Relaxed structures: P63/mcm Y5Si3(10-10) on I4/mmm Ba2HfS4(110)

3 cells of Y5Si3(10-10) on 3 of Ba2HfS4(110), with [1-210] along [1-1-1]; the film is strained by +2.1% and −0.3% in the plane and −0.4% along its normal. The learned potential PET-MAD placed the film on the substrate, for up to three pairs of terminations. DFT then relaxed up to 6 Å on each side of the interface, with the rest of the substrate held and the rest of the film rigid, and the same atoms of each slab alone.

The strained slab of P63/mcm Y5Si3(10-10) alone (36 Si and 60 Y atoms), relaxed in r2SCAN+rVV10:
96
Lattice="3.4805 7.8686 0 -17.4023 7.8686 0 0 0 25.92" pbc="T T F"
Si -1.265 3.654 6.545
Si -7.063 6.274 6.545
Si -12.859 8.894 6.546
Si -2.184 9.376 6.544
Si -7.976 11.996 6.545
Si -13.781 14.62 6.545
Y 1.264 5.087 7.036
Y -1.58 6.528 7.031
Y -4.537 7.71 7.039
Y -7.381 9.146 7.034
Y -10.335 10.337 7.037
Y -13.181 11.77 7.032
Y -4.256 4.02 7.378
Y -10.059 6.647 7.378
Y 1.322 8.774 7.376
Y -15.851 9.265 7.379
Y -4.486 11.399 7.375
Y -10.283 14.019 7.377
Y -1.038 3.75 9.334
Si -3.424 6.216 9.338
Y -6.84 6.371 9.334
Si 0.273 6.68 9.338
Si -9.226 8.839 9.339
Y -12.638 8.995 9.335
Y -2.129 9.154 9.334
Si -5.528 9.304 9.338
Si -15.026 11.461 9.338
Y -7.928 11.776 9.335
Si -11.329 11.926 9.338
Y -13.731 14.398 9.334
Y -4.36 4.14 11.088
Y -10.161 6.763 11.088
Y 1.167 8.775 11.088
Y -15.963 9.386 11.088
Y -4.633 11.398 11.088
Y -10.434 14.021 11.087
Y 1.312 5.143 11.742
Y -1.589 6.452 11.737
Y -4.488 7.766 11.742
Y -7.389 9.075 11.737
Y -10.289 10.389 11.742
Y -13.19 11.698 11.737
Si -1.2 3.409 12.187
Si -7 6.031 12.187
Si -12.801 8.654 12.187
Si -1.977 9.501 12.187
Si -7.778 12.124 12.187
Si -13.579 14.747 12.187
Si -3.716 5.567 13.736
Si 0.54 7.343 13.736
Si -9.517 8.19 13.736
Si -5.26 9.966 13.736
Si -15.318 10.813 13.736
Si -11.061 12.589 13.736
Y -0.427 1.209 14.181
Y -3.33 2.518 14.184
Y -6.228 3.832 14.181
Y -9.131 5.141 14.184
Y -12.029 6.455 14.181
Y -14.932 7.764 14.184
Y -0.56 4.847 14.816
Y -6.36 7.47 14.816
Y -2.618 8.061 14.819
Y -12.161 10.093 14.816
Y -8.418 10.684 14.819
Y -14.219 13.307 14.819
Si -1.474 2.772 16.604
Y -3.883 5.193 16.572
Si -7.275 5.394 16.604
Y 0.707 7.712 16.571
Y -9.684 7.815 16.572
Si -13.075 8.017 16.604
Si -1.708 10.135 16.604
Y -5.094 10.335 16.571
Y -15.485 10.438 16.572
Si -7.509 12.758 16.604
Y -10.895 12.957 16.571
Si -13.31 15.38 16.604
Y -0.547 4.89 18.537
Y -6.348 7.513 18.537
Y -2.635 8.015 18.541
Y -12.148 10.136 18.537
Y -8.436 10.638 18.541
Y -14.237 13.261 18.541
Y -0.428 1.21 18.931
Y -3.331 2.513 18.935
Y -6.229 3.833 18.931
Y -9.132 5.136 18.935
Y -12.03 6.455 18.931
Y -14.932 7.759 18.935
Si -3.773 5.404 19.361
Si 0.594 7.494 19.359
Si -9.574 8.027 19.361
Si -5.207 10.117 19.359
Si -15.374 10.65 19.361
Si -11.007 12.739 19.359
